Relaxed structures: AlAs/ZnS0.75Te0.25 on GaAs(110)

Each layer is strained to the substrate's lattice, and an alloy is one quasirandom cell.

A superlattice of the two layers (Al32As32S24Te8Zn32), relaxed in r2SCAN:
128
Lattice="7.9917 0 0 0 11.302 0 0 0 31.572" pbc="T T T"
Al 0.016 0.118 1.038
As 1.98 4.251 1.038
As 6.029 9.994 1.043
As 6.023 4.258 1.112
As 1.978 9.996 1.092
Al 3.999 0.003 1.226
Al 3.997 5.613 1.151
Al 0.011 5.655 1.2
Al 6.011 8.569 3.039
As 0.003 1.501 3.061
As 4.006 1.513 3.132
Al 1.997 2.907 3.079
Al 6.008 2.915 3.131
As 0.005 7.146 3.116
As 4.005 7.144 3.061
Al 1.995 8.558 3.064
Al 0.007 0.068 5.059
Al 4.001 0.076 5.106
As 2.007 4.324 5.085
As 5.997 4.331 5.121
Al 0.007 5.734 5.114
Al 4.001 5.749 5.086
As 2.007 9.957 5.084
As 5.997 9.957 5.072
As 0.006 1.487 7.067
As 4 1.492 7.1
Al 2.003 2.908 7.09
Al 5.999 2.904 7.107
As 0.006 7.15 7.104
As 4 7.15 7.092
Al 2.003 8.563 7.099
Al 5.999 8.562 7.092
Al 0.004 0.085 9.081
Al 3.999 0.081 9.095
As 2.001 4.314 9.103
As 5.999 4.316 9.106
Al 0.004 5.732 9.097
Al 3.999 5.731 9.09
As 2.001 9.971 9.103
As 5.998 9.971 9.101
As 0.003 1.489 11.088
As 3.997 1.492 11.088
Al 1.999 2.907 11.115
Al 5.997 2.904 11.106
As 0.002 7.146 11.089
As 3.997 7.145 11.087
Al 1.999 8.561 11.11
Al 5.996 8.562 11.114
Al 0.001 0.092 13.101
Al 3.994 0.091 13.089
As 1.997 4.316 13.131
As 5.995 4.32 13.105
Al 0 5.742 13.088
Al 3.996 5.741 13.091
As 1.997 9.966 13.125
As 5.994 9.969 13.132
As 3.995 1.47 15.091
As 7.989 1.463 15.12
Al 1.994 2.869 15.116
Al 5.993 2.871 15.076
As 3.996 7.11 15.104
As 7.986 7.109 15.098
Al 1.994 8.504 15.096
Al 5.992 8.516 15.114
Zn 3.979 11.198 16.918
S 1.992 4.173 17.048
S 5.982 4.165 16.989
Zn 3.984 5.591 16.98
Zn 7.981 5.572 16.959
S 1.997 9.818 17.005
S 5.988 9.815 17.039
Zn 0.012 11.202 16.974
Zn 5.979 2.51 18.725
S 3.955 1.274 18.821
S 0.02 7.038 18.835
S 0.018 1.274 18.893
Zn 1.981 2.643 18.887
S 3.963 7.033 18.88
Zn 6.001 8.339 18.931
Zn 1.982 8.374 18.895
Zn 0.145 5.586 20.637
Zn 3.992 11.118 20.648
Te 6.007 4.115 20.744
Zn 3.828 5.545 20.681
S 1.96 4.103 20.758
S 1.964 9.869 20.75
S 6.014 9.868 20.754
Zn 7.988 11.248 20.827
S 0.026 1.292 22.818
Te 3.966 1.298 22.782
Zn 1.852 2.836 22.785
Te 0.008 7.026 22.788
Te 3.965 7.028 22.801
Zn 1.985 8.685 22.786
Zn 5.983 8.654 22.768
Zn 6.143 2.713 22.925
S 1.959 4.119 24.785
S 6.006 4.11 24.802
S 1.963 9.858 24.802
S 6.014 9.858 24.791
Zn 0.015 11.21 24.761
Zn 3.978 5.434 24.867
Zn 7.976 5.457 24.88
Zn 3.972 11.081 24.874
Zn 5.98 2.525 26.548
S 3.958 1.295 26.647
Zn 1.978 2.654 26.641
S 0.019 7.035 26.634
S 3.971 7.024 26.644
Zn 1.977 8.373 26.638
S 0.017 1.299 26.651
Zn 6.014 8.356 26.65
Zn 0.153 5.583 28.444
S 1.971 4.114 28.508
Zn 3.844 5.541 28.465
S 1.98 9.871 28.503
S 6.027 9.874 28.489
Zn 4.006 11.111 28.457
Te 6.02 4.12 28.569
Zn 0.013 11.23 28.573
Te 3.982 7.094 30.546
Zn 6.002 8.741 30.548
S 0.046 1.313 30.588
Te 3.984 1.358 30.563
Zn 1.864 2.919 30.578
Te 0.032 7.097 30.563
Zn 2.012 8.784 30.591
Zn 6.175 2.775 30.789
